Relaxed structures: amorphous SiO2/HfO2 with an oxide layer of 75% Y and 25% V

Each slab has the added oxide between SiO2 below and HfO2 above. Learned potentials melted, quenched and relaxed it. DFT then relaxed only its middle, for up to 12 steps.

A slab (Hf24O110Si24V2Y6), relaxed in r2SCAN:
166
Lattice="10.5 0 0 0 10.5 0 0 0 29" pbc="T T F"
O 8.393 4.509 5.011
O 8.244 7.063 5.001
O 7.973 9.884 5.085
O 0.347 5.81 5.222
O 7.394 2.097 5.353
O 5.726 4.216 5.486
O 3.001 4.612 5.515
Si 9.213 5.822 5.537
O 9.852 1.128 5.689
Si 7.237 3.66 5.79
Si 8.273 8.459 5.842
Si 8.248 0.815 5.862
O 0.649 3.451 5.933
Si 1.443 4.853 6.025
O 4.195 2.248 6.122
Si 4.308 3.884 6.209
O 9.821 8.393 6.279
Si 0.405 1.994 6.569
O 1.873 1.411 6.82
O 1.326 9.439 7.089
Si 3.43 1.327 7.21
O 9.158 5.789 7.164
O 7.431 8.527 7.258
O 3.8 10.243 7.314
O 7.784 0.582 7.415
O 7.485 3.846 7.402
O 1.698 5.361 7.556
Si 0.031 8.687 7.682
O 4.382 4.26 7.813
O 3.086 7.684 7.876
Si 2.68 9.255 7.937
O 10.147 2.132 7.965
Si 8.338 4.94 8.26
Si 7.905 9.722 8.296
Si 1.965 6.646 8.495
O 0.535 7.417 8.552
O 9.495 9.501 8.626
O 3.798 1.893 8.682
Si 3.949 3.444 9.159
O 7.688 6.088 9.249
O 9.069 3.961 9.343
Si 9.656 2.444 9.471
O 2.274 9.555 9.497
O 7.057 9.64 9.588
O 2.538 3.911 9.79
O 8.99 1.16 10.134
O 2.293 6.514 10.076
O 5.027 3.681 10.287
O 0.479 2.548 10.44
O 4.664 9.846 10.378
Si 7.288 6.362 10.812
O 6.152 7.555 10.841
Si 6.087 9.181 10.762
Si 3.146 9.669 10.912
Si 1.44 3.739 10.952
Y 0.047 10.341 11.014
O 0.526 5.127 11.221
Si 1.223 6.706 11.324
O 0.455 8.12 11.307
O 6.927 4.93 11.436
O 2.283 0.39 11.545
Si 5.833 3.758 11.689
O 6.485 2.258 11.765
O 8.429 6.945 11.882
O 3.277 8.483 11.988
O 6.67 9.966 12.048
O 1.934 3.333 12.433
Si 6.316 0.941 12.684
O 1.76 6.453 12.855
O 5.012 4.156 12.993
O 10.052 0.371 13.085
O 4.898 0.802 13.386
Y 2.875 1.407 13.416
O 9.46 2.973 13.59
V 8.122 7.084 13.647
Y 0.41 4.529 13.662
O 7.495 1.076 13.817
O 6.519 6.796 13.808
Si 9.123 1.463 13.911
Hf 2.696 7.992 13.859
O 8.511 8.598 14.35
O 2.2 9.92 14.295
O 8.994 5.801 14.533
O 1.393 2.252 14.935
Y 5.244 5.147 14.896
O 1.122 7.708 15.119
Y 0.132 9.672 15.083
O 3.867 2.998 15.207
O 3.634 6.872 15.245
O 9.253 0.878 15.439
O 1.792 4.813 15.427
O 6.971 3.898 15.768
Y 7.313 10.347 15.826
V 2.366 3.209 15.881
O 6.575 6.324 16.408
Hf 8.456 5.188 16.527
Hf 1.948 6.623 16.608
O 5.794 1.183 16.763
O 9.906 3.779 17.011
O 10.382 6.323 16.969
O 9.352 9.004 17.03
O 6.28 9.107 17.331
Hf 6.091 3.055 17.423
O 2.203 2.548 17.516
O 4.618 4.342 17.54
O 0.369 0.459 17.587
O 8.009 0.585 17.998
Hf 6.182 7.282 18.016
Si 9.415 10.321 18.033
O 2.148 5.067 18.065
O 1.563 7.93 18.136
O 7.659 4.029 18.249
O 4.079 7.092 18.175
O 8.196 6.59 18.308
O 3.712 10.361 18.38
Hf 0.607 3.921 18.487
Hf 5.736 0.233 18.636
Hf 10.075 7.553 18.559
Hf 1.955 0.835 18.678
O 5.71 2.175 19.319
Hf 3.861 5.202 19.25
O 9.668 9.546 19.435
O 10.25 5.513 19.56
O 5.762 5.857 19.62
Hf 3.292 8.406 19.571
O 1.003 2.316 19.754
Hf 8.176 5.042 19.812
O 5.482 9.138 19.875
O 1.776 9.737 19.912
O 2.511 6.474 20.235
O 7.692 6.703 20.817
O 10.025 7.704 20.855
O 9.261 3.719 21.035
O 4.261 4.182 21.246
Hf 0.187 9.712 21.32
O 4.279 0.802 21.405
O 6.892 0.8 21.355
O 9.599 0.905 21.383
O 6.79 4.247 21.364
O 4.329 7.652 21.37
O 1.507 4.275 21.588
Hf 0.838 6.271 21.571
Hf 5.769 2.529 21.741
Hf 0.437 2.473 21.848
Hf 5.875 6.062 21.771
O 1.579 0.616 21.913
O 1.601 8.219 22.118
Hf 5.676 9.741 22.084
Hf 8.45 7.483 22.443
O 6.474 8.01 22.573
Hf 8.361 4.175 22.767
O 9.754 5.908 22.779
Hf 8.229 0.862 22.919
Hf 3.055 4.277 22.891
O 9.189 9.383 22.882
Hf 3.295 7.624 23.028
Hf 3.155 0.998 23.052
O 7.123 2.614 23.249
O 4.402 2.599 23.282
O 7.324 5.849 23.269
O 4.48 5.89 23.29
O 2.026 6.033 23.332
O 9.598 2.532 23.401
O 1.924 2.607 23.453
O 3.856 9.579 23.476
O 6.613 10.419 23.659

A slab (Hf24O110Si24V2Y6), relaxed in r2SCAN:
166
Lattice="10.5 0 0 0 10.5 0 0 0 29" pbc="T T F"
O 4.413 2.258 5.04
O 3.94 5.146 5.091
O 2.058 3.404 5.229
O 4.41 7.723 5.345
O 5.436 10.142 5.432
O 2.868 0.084 5.501
O 1.858 6.798 5.5
O 9.622 7.086 5.549
Si 3.628 3.621 5.574
O 0.536 1.276 5.738
O 7.02 7.79 5.706
Si 4.308 0.776 5.789
Si 3.434 6.524 5.827
O 0.703 9.109 5.919
Si 5.616 8.594 5.996
O 10.113 3.799 6.07
Si 0.883 2.815 6.159
O 7.891 5.193 6.179
Si 0.564 7.515 6.176
Si 1.424 10.497 6.238
Si 8.194 6.815 6.3
Si 8.693 3.921 6.843
O 8.135 2.381 6.891
O 3.928 3.719 7.163
O 4.317 1.161 7.381
O 3.536 6.479 7.436
O 5.439 8.671 7.612
O 1.507 2.741 7.675
O 0.491 7.145 7.773
O 1.609 0.13 7.86
O 6.822 0.281 7.909
O 8.406 7.182 7.88
Si 4.563 2.6 8.118
Si 7.302 1.797 8.175
O 6.127 2.892 8.216
O 8.848 4.271 8.404
Si 1.221 1.483 8.662
O 5.823 5.693 8.738
Si 4.312 6.047 8.726
O 10.123 1.484 8.781
Si 9.74 7.282 8.819
Si 6.03 9.64 8.763
O 7.013 8.502 9.502
O 4.003 2.767 9.615
O 7.84 1.802 9.701
O 9.787 8.667 9.775
O 9.934 6.059 9.865
Si 9.04 4.7 9.963
O 1.835 1.491 10.117
Si 9.379 1.871 10.161
O 3.705 6.081 10.159
O 5.477 10.041 10.289
O 9.771 3.366 10.653
Si 2.978 2.388 10.798
O 7.75 5.033 10.804
Y 5.792 5.695 11.033
Si 6.587 8.916 11.019
O 9.757 0.648 11.143
Si 9.514 9.534 11.14
O 2.353 3.706 11.438
O 7.986 9.415 11.699
O 3.641 1.435 11.894
O 5.996 7.745 11.946
O 6.393 2.994 12.294
O 0.05 9.072 12.336
O 2.862 9.276 12.432
Si 2.021 4.313 12.905
Si 3.351 0.279 12.957
O 0.888 5.465 12.986
Si 1.39 9.334 13.192
O 6.197 5.463 13.259
O 3.448 4.742 13.538
O 1.776 0.435 13.647
V 6.774 3.805 13.605
O 1.214 3.199 13.852
O 8.477 3.817 13.915
O 4.539 0.374 14.004
V 6.133 7.101 14.262
Hf 10.232 4.611 14.413
O 4.776 8.015 14.482
O 1.228 8.472 14.542
O 7.534 7.962 14.557
O 5.8 3.169 14.964
Hf 4.165 4.586 15.377
O 9.903 6.246 15.5
Y 9.537 8.423 15.462
Y 1.308 1.714 15.57
O 3.269 2.836 15.639
O 5.92 5.998 15.636
Hf 4.787 1.374 15.744
Y 3.011 8.307 15.902
O 10.093 10.474 15.965
O 2.889 5.989 16.057
O 3.174 0.153 16.245
O 0.116 3.848 16.25
O 6.247 0.497 16.707
Hf 9.877 5.446 17.445
O 4.601 4.553 17.587
O 8.575 7.274 17.578
O 1.87 8.99 17.649
O 8.098 4.582 17.729
O 4.369 1.875 17.811
O 4.404 7.33 17.785
O 1.247 1.516 17.893
Y 6.406 5.873 17.865
Y 9.613 0.505 18.009
O 7.848 1.821 18.019
O 1.081 6.452 18.041
Hf 2.997 5.785 18.1
Hf 2.987 0.3 18.331
Si 6.506 0.583 18.352
O 7.623 9.907 18.714
O 5.05 10.082 18.696
O 10.132 4.131 19.084
O 2.703 4.128 19.244
Hf 4.611 3.106 19.322
Hf 8.14 3.247 19.334
O 10.1 9.331 19.264
Hf 1.175 8.099 19.381
Hf 8.403 8.165 19.407
Hf 1.109 2.839 19.476
O 6.327 4.215 19.545
Hf 4.568 8.344 19.518
O 6.442 7.274 19.726
O 6.223 1.57 19.765
O 2.828 9.419 19.846
O 2.915 1.671 19.933
O 9.866 1.744 19.916
O 2.981 6.867 19.886
O 9.902 6.892 19.962
O 1.148 2.841 21.544
O 4.65 2.839 21.541
O 8.15 2.839 21.541
O 4.648 8.09 21.546
O 8.154 8.088 21.549
O 1.149 8.092 21.551
O 1.151 0.314 21.741
O 4.652 0.313 21.738
O 8.155 0.312 21.741
O 1.151 5.566 21.744
O 4.65 5.565 21.742
O 8.153 5.563 21.741
Hf 2.901 1.428 22.026
Hf 6.404 1.427 22.026
Hf 9.902 1.428 22.028
Hf 2.901 6.68 22.034
Hf 6.402 6.677 22.032
Hf 9.901 6.68 22.035
Hf 1.15 4.092 23.13
Hf 4.651 4.09 23.127
Hf 8.151 4.09 23.128
Hf 1.151 9.344 23.134
Hf 4.652 9.343 23.13
Hf 8.153 9.342 23.132
O 2.903 2.797 23.497
O 6.401 2.798 23.495
O 9.898 2.796 23.5
O 2.907 8.048 23.506
O 6.399 8.049 23.501
O 9.899 8.047 23.509
O 2.9 5.238 23.557
O 6.401 5.238 23.555
O 9.901 5.237 23.557
O 2.901 10.49 23.554
O 6.403 10.49 23.553
O 9.904 10.489 23.557

A slab (Hf24O110Si24V2Y6), relaxed in r2SCAN:
166
Lattice="10.5 0 0 0 10.5 0 0 0 30" pbc="T T F"
O 0.461 9.756 5.459
O 0.655 1.933 5.564
O 9.621 7.134 5.654
O 3.019 0.403 5.892
O 9.746 4.379 5.958
Si 1.363 0.512 6.068
O 8.379 9.39 6.143
Si 9.87 8.713 6.153
Si 10.28 2.947 6.549
Si 9.252 5.818 6.602
O 5.738 10.232 6.572
Si 4.124 10.233 6.949
O 7.651 5.815 7.008
O 3.642 8.702 7.01
O 8.962 2.128 7.087
O 4.944 6.432 7.086
Si 7.14 9.61 7.2
O 2.16 6.698 7.549
O 0.056 8.493 7.606
O 1.25 0.537 7.685
Si 3.674 7.267 7.721
Si 6.43 6.566 7.8
O 0.745 3.134 7.865
O 6.796 8.162 7.863
O 10.139 5.967 7.958
Si 0.728 7.141 8.201
O 7.773 0.113 8.313
O 4.055 0.388 8.443
Si 8.644 1.46 8.539
Si 0.999 1.764 8.722
O 10.063 1.284 9.346
O 6.143 5.999 9.322
O 3.961 7.389 9.316
O 7.717 2.378 9.472
O 2.292 1.961 9.646
O 0.882 7.49 9.786
Si 3.644 1.054 9.868
Si 4.828 6.35 10.214
O 4.943 1.89 10.345
O 3.837 5.071 10.417
Si 8.183 2.458 11.01
O 9.48 3.401 11.006
O 9.745 5.98 11.051
O 3.263 0.155 11.166
Si 0.069 7.403 11.204
O 1.485 4.334 11.495
O 9.686 8.803 11.456
O 8.595 0.946 11.617
Si 3.08 4.526 11.742
Si 10.354 4.597 11.657
O 5.277 6.878 11.68
O 0.797 0.305 11.909
Si 5.267 2.315 11.888
O 6.86 2.914 11.863
Si 9.768 10.317 12.105
O 3.974 3.269 12.26
O 0.98 7.045 12.462
Si 2.308 10.473 12.474
O 3.371 5.647 12.939
O 5.403 1.187 12.997
O 2.584 9.019 13.032
O 9.974 4.39 13.195
Si 4.921 6.35 13.189
O 9.373 10.411 13.677
O 5.962 5.322 13.795
O 2.397 0.885 13.865
Y 7.298 1.061 13.937
Hf 2.219 7.366 14.004
O 4.406 7.451 14.244
Si 10.433 4.564 14.705
O 1.408 5.191 14.891
O 0.687 8.275 15.059
O 7.747 2.874 15.216
O 7.041 9.967 15.212
O 10.38 3.066 15.399
O 9.419 5.63 15.407
V 3.03 0.815 15.551
Y 7.126 5.205 15.572
Y 10.342 10.141 15.583
O 4.177 10.17 15.83
O 3.505 2.397 15.928
O 6.866 7.376 15.908
O 2.671 6.943 16.069
Si 9.005 2.73 16.256
Y 3.183 4.546 16.305
Si 7.289 8.876 16.342
Y 0.438 6.795 16.61
Y 4.575 7.741 16.588
O 1.74 0.289 16.651
O 9.112 1.205 16.797
O 5.233 5.119 16.823
O 8.796 9.082 16.942
O 8.891 3.949 17.301
O 6.224 9.102 17.601
O 1.661 5.235 17.722
O 3.583 9.1 18.535
O 0.233 9.175 18.51
O 4.06 6.597 18.581
O 10.017 6.559 18.591
Hf 9.034 0.009 18.657
O 3.674 1.111 18.704
O 7.094 0.846 18.792
O 0.222 1.189 18.798
O 6.959 3.731 18.801
O 3.443 3.93 18.795
O 7.099 6.26 18.767
Hf 1.902 10.3 18.921
Hf 5.274 10.325 18.927
Hf 5.357 4.99 18.983
Hf 8.719 4.898 19.064
O 0.199 4.109 19.271
V 1.844 4.744 19.355
O 8.62 8.822 19.949
Hf 10.409 7.762 20.088
Hf 3.665 7.691 20.154
Hf 3.645 2.347 20.296
Hf 7.045 2.315 20.254
Hf 7.089 7.518 20.311
O 1.827 8.647 20.319
O 5.463 8.79 20.274
Hf 0.068 2.38 20.374
O 5.286 3.485 20.521
O 8.762 3.453 20.53
O 1.911 6.099 20.474
O 8.921 0.942 20.643
O 1.912 0.879 20.704
O 5.328 0.943 20.717
O 1.932 3.416 20.667
O 5.351 6.218 20.739
O 8.824 6.289 20.776
O 0.105 2.071 22.379
O 3.602 2.073 22.376
O 7.104 2.074 22.377
O 0.108 7.324 22.372
O 3.605 7.323 22.374
O 7.108 7.324 22.373
O 0.102 4.796 22.573
O 3.605 4.796 22.572
O 7.103 4.796 22.571
O 0.104 10.045 22.573
O 3.604 10.046 22.569
O 7.107 10.048 22.571
Hf 1.854 0.66 22.86
Hf 5.355 0.661 22.858
Hf 8.856 0.661 22.862
Hf 1.854 5.91 22.857
Hf 5.354 5.911 22.858
Hf 8.852 5.91 22.859
Hf 0.103 3.324 23.963
Hf 3.604 3.324 23.961
Hf 7.102 3.324 23.961
Hf 0.104 8.572 23.96
Hf 3.604 8.574 23.959
Hf 7.105 8.575 23.959
O 1.854 2.028 24.333
O 5.354 2.027 24.331
O 8.855 2.029 24.334
O 1.854 7.278 24.328
O 5.357 7.28 24.329
O 8.855 7.279 24.33
O 1.854 4.47 24.384
O 5.354 4.47 24.385
O 8.851 4.47 24.387
O 1.855 9.719 24.386
O 5.354 9.72 24.383
O 8.854 9.721 24.388

A slab (Hf24O110Si24V2Y6), relaxed in r2SCAN:
166
Lattice="10.5 0 0 0 10.5 0 0 0 30" pbc="T T F"
O 3.448 8.718 5.49
O 0.634 7.739 5.645
O 6.03 9.548 5.62
O 8.596 8.468 5.979
O 4.009 0.845 6.087
Si 2.166 7.961 6.216
Si 4.506 9.771 6.201
O 7.993 0.663 6.252
O 9.42 3.087 6.37
O 2.666 6.396 6.442
Si 7.485 9.611 6.393
O 9.349 5.873 6.462
Si 9.773 7.464 6.535
O 10.472 0.589 6.636
O 3.148 3.468 6.554
Si 9.185 1.55 6.93
Si 3.411 1.947 7.149
Si 9.834 4.478 7.175
Si 2.521 4.906 7.15
O 0.948 4.583 7.324
O 1.863 9.152 7.33
Si 1.078 0.036 7.692
O 2.069 1.305 7.807
O 4.611 9.432 7.799
O 7.209 9.273 7.956
O 10.144 7.732 8.111
O 4.399 2.02 8.447
O 8.902 1.745 8.53
O 3.348 5.159 8.508
O 9.188 4.302 8.664
Si 5.838 8.989 8.754
O 0.243 10.16 9.032
O 5.655 7.423 9.142
Si 10.483 8.549 9.507
Si 9.042 2.988 9.579
O 2.228 2.708 9.733
Si 3.773 2.251 9.9
Si 3.5 4.916 10.105
O 5.807 9.86 10.145
O 6.455 5.148 10.228
O 1.211 7.973 10.379
O 9.124 8.287 10.408
O 10.348 3.053 10.516
O 4.375 3.623 10.533
Si 5.86 6.599 10.479
O 7.863 3.108 10.679
O 3.813 0.95 10.788
O 4.237 6.223 10.825
Si 1.344 3.355 10.903
O 2.03 4.907 10.91
O 8.777 5.617 11.165
Si 4.753 10.252 11.329
Si 7.513 4.564 11.351
Si 8.535 7.208 11.487
O 6.866 7.393 11.464
O 3.85 9.01 11.727
Y 2.629 7.391 11.888
O 1.599 2.62 12.274
O 5.436 0.513 12.644
O 6.964 4.606 12.847
O 9.132 7.461 12.938
O 4.728 3.01 13.612
O 3.01 1.099 13.804
Si 4.607 1.452 13.802
Si 1.724 2.1 13.783
O 3.827 6.676 13.78
O 5.784 8.531 13.893
O 0.428 1.26 14.243
Y 7.08 10.128 14.284
Y 5.617 4.656 14.532
O 9.324 9.679 14.534
O 1.8 3.514 14.607
Si 4.727 7.664 14.697
Y 9.864 7.543 14.881
O 5.441 0.938 15.107
Si 9.861 0.535 15.239
O 8.469 1.38 15.48
O 9.758 3.709 15.459
Si 0.765 4.224 15.657
O 0.698 5.827 15.73
O 3.754 8.64 15.672
O 5.592 6.72 15.766
O 1.049 8.347 16.203
O 6.756 3.92 16.337
O 6.827 9.447 16.305
O 3.125 1.366 16.391
O 8.677 7.226 16.627
O 0.048 0.256 16.659
O 4.157 3.797 16.713
Hf 8.457 3.014 16.761
V 2.524 8.546 16.946
O 1.328 3.539 17.066
Y 5.355 0.339 17.206
Hf 6.816 7.662 17.195
V 2.991 2.684 17.295
Y 0.021 6.739 17.96
O 2.503 7.345 18.139
O 5.113 8.802 18.129
O 2.357 9.881 18.062
O 6.895 2.038 18.196
O 9.208 4.604 18.162
Hf 5.7 3.892 18.281
O 9.495 1.995 18.371
O 6.701 5.675 18.464
Hf 0.282 0.285 18.595
O 4.215 2.094 18.628
O 1.664 1.878 18.748
O 1.249 5.275 18.939
O 7.518 8.71 18.867
O 0.084 8.796 19.011
Hf 0.304 3.545 19.151
O 4.195 4.638 19.301
O 9.366 6.745 19.926
Hf 8.002 1.807 20.017
Hf 8.017 5.291 20.007
Hf 2.495 8.765 19.989
Hf 5.643 8.788 20.042
O 9.328 0.208 20.109
Hf 3.02 1.518 20.232
Hf 2.798 5.609 20.159
O 4.05 10.25 20.222
O 6.694 3.573 20.341
O 4.043 7.463 20.283
Hf 8.858 8.677 20.263
O 9.278 3.51 20.478
O 1.537 0.11 20.567
O 6.72 0.093 20.617
O 1.831 3.53 20.649
O 1.492 7.189 20.702
O 6.844 7.175 20.714
O 2.757 5.344 22.247
O 8.006 5.348 22.25
O 8.005 1.845 22.253
O 2.755 1.855 22.252
O 2.757 8.847 22.251
O 8.008 8.841 22.252
O 0.228 1.85 22.443
O 5.48 1.845 22.446
O 0.231 5.347 22.44
O 5.481 5.345 22.443
O 5.481 8.844 22.443
O 0.233 8.85 22.446
Hf 1.345 0.101 22.736
Hf 6.596 0.094 22.737
Hf 1.348 3.599 22.733
Hf 6.596 3.596 22.736
Hf 1.348 7.096 22.731
Hf 6.599 7.094 22.736
Hf 4.011 1.847 23.834
Hf 9.262 1.847 23.836
Hf 4.012 5.344 23.832
Hf 9.265 5.345 23.833
Hf 4.013 8.844 23.834
Hf 9.263 8.845 23.835
O 2.719 0.102 24.205
O 7.968 0.096 24.206
O 2.72 3.602 24.209
O 7.971 3.599 24.206
O 2.721 7.096 24.203
O 7.971 7.097 24.21
O 5.159 0.093 24.259
O 10.409 0.098 24.261
O 5.162 3.595 24.26
O 10.412 3.597 24.259
O 5.161 7.094 24.26
O 10.413 7.095 24.256

A slab (Hf24O110Si24V2Y6), relaxed in r2SCAN:
166
Lattice="10.5 0 0 0 10.5 0 0 0 29" pbc="T T F"
O 6.463 9.793 5.126
O 0.962 0.732 5.179
O 8.982 10.395 5.186
O 3.79 0.089 5.407
O 9.45 2.54 5.427
O 8.366 7.775 5.364
O 7.145 3.904 5.506
O 9.337 5.275 5.737
Si 7.912 9.303 5.705
Si 9.97 1.032 5.787
O 4.889 5.607 5.81
O 4.597 8.189 5.854
Si 2.286 0.317 6.043
O 4.737 3.018 6.05
Si 5.062 9.721 5.964
Si 8.681 3.822 6.074
Si 5.747 4.28 6.241
Si 9.066 6.73 6.418
Si 4.341 6.861 6.715
O 0.046 7.358 6.748
O 1.889 9.407 6.755
O 2.49 1.681 6.917
O 2.732 6.909 7.06
Si 3.699 2.698 7.239
Si 1.471 7.931 7.312
O 7.829 9.237 7.338
O 9.979 0.842 7.403
O 5.452 10.163 7.503
O 8.748 3.639 7.694
O 8.011 6.479 7.678
O 3.157 4.156 7.78
O 6.177 4.528 7.792
O 5.326 6.929 8.024
O 0.675 4.201 8.418
Si 6.609 5.971 8.399
Si 6.807 9.943 8.393
O 4.516 2.015 8.458
Si 9.439 0.775 8.948
O 1.246 8.113 8.897
O 7.803 0.611 8.969
Si 9.716 3.747 8.988
Si 2.159 4.196 9.072
O 9.778 2.234 9.626
O 6.105 9.226 9.662
O 10.169 10.05 9.783
O 7.02 6.135 9.946
Si 3.999 1.927 9.97
O 2.555 2.777 10.018
O 9.286 4.878 10.087
Si 0.256 8.532 10.091
O 2.227 5.281 10.203
O 9.48 7.518 10.185
O 3.902 0.359 10.291
Si 8.532 6.245 10.577
Si 4.935 9.651 10.732
O 5.022 2.645 10.974
O 3.875 8.424 10.996
O 1.206 8.384 11.448
O 7.408 3.683 11.807
Si 2.698 8.053 12.046
O 5.721 10.08 12.034
Si 5.872 3.458 12.08
Y 2.003 4.221 12.085
O 8.225 6.521 12.165
O 4.889 4.763 12.335
O 2.967 6.427 12.448
O 0.137 4.11 12.913
O 5.623 7.105 13.021
Si 4.4 6.022 13.217
Si 7.196 6.648 13.422
O 5.836 2.654 13.512
O 3.019 8.667 13.524
Y 8.682 3.739 13.56
O 3.2 3.302 13.817
Y 5.27 9.435 13.93
O 3.987 0.818 14.113
O 7.283 5.302 14.245
Si 4.455 2.343 14.274
O 7.404 8.001 14.38
O 3.996 5.96 14.782
O 6.868 0.166 14.914
O 8.691 2.002 15.183
O 9.285 6.665 15.546
Y 2.612 7.776 15.635
Y 2.726 4.261 15.841
Y 2.695 0.664 15.915
V 8.065 0.653 15.924
O 4.598 2.621 15.895
V 8.321 7.864 15.946
O 8.963 9.538 15.937
O 1.407 5.992 16.027
O 4.364 9.34 16.029
O 1.314 9.521 16.005
O 1.424 2.469 16.092
O 6.968 7.564 17.173
O 6.851 0.889 17.357
O 9.496 0.871 17.628
O 6.788 4.282 17.692
O 9.65 4.267 17.719
O 4.253 4.446 17.702
O 9.592 7.784 17.729
O 4.248 0.783 17.805
O 4.406 7.621 17.844
O 1.657 7.778 17.799
Hf 5.385 9.525 17.81
O 1.539 0.732 17.919
Hf 0.489 2.548 17.918
Hf 5.568 2.62 17.888
O 1.646 4.268 17.861
Hf 0.508 5.986 17.898
Hf 0.474 9.483 17.879
Hf 5.688 5.981 18.094
O 7.123 9.473 19.054
Hf 8.273 0.788 19.221
Hf 8.313 4.242 19.202
O 7.116 2.463 19.337
Hf 8.343 7.803 19.291
Hf 2.942 0.758 19.384
Hf 3.015 4.282 19.363
O 7.155 6.11 19.436
Hf 3 7.748 19.351
O 1.892 2.527 19.544
O 1.896 6.029 19.528
O 1.88 9.478 19.545
O 9.642 2.508 19.704
O 4.46 2.604 19.651
O 9.678 6.036 19.691
O 4.436 9.505 19.662
O 9.639 9.549 19.695
O 4.479 5.96 19.78
O 3.302 0.776 21.402
O 8.555 0.782 21.387
O 3.303 4.266 21.408
O 8.556 4.278 21.388
O 3.305 7.764 21.401
O 8.558 7.776 21.385
O 0.58 0.778 21.597
O 5.826 0.778 21.585
O 0.581 4.276 21.6
O 5.828 4.276 21.591
O 0.584 7.779 21.592
O 5.829 7.774 21.581
Hf 4.708 2.526 21.887
Hf 9.965 2.528 21.879
Hf 4.711 6.024 21.886
Hf 9.966 6.028 21.875
Hf 4.713 9.524 21.878
Hf 9.967 9.528 21.876
Hf 2.048 0.774 22.988
Hf 7.296 0.779 22.97
Hf 2.046 4.273 22.992
Hf 7.3 4.279 22.973
Hf 2.048 7.773 22.986
Hf 7.299 7.778 22.967
O 8.587 2.532 23.345
O 8.588 6.032 23.339
O 3.339 9.52 23.349
O 8.587 9.529 23.337
O 0.896 2.525 23.416
O 3.339 2.518 23.366
O 6.148 2.528 23.407
O 0.895 6.028 23.413
O 3.338 6.023 23.36
O 6.148 6.031 23.407
O 0.897 9.526 23.414
O 6.148 9.528 23.4
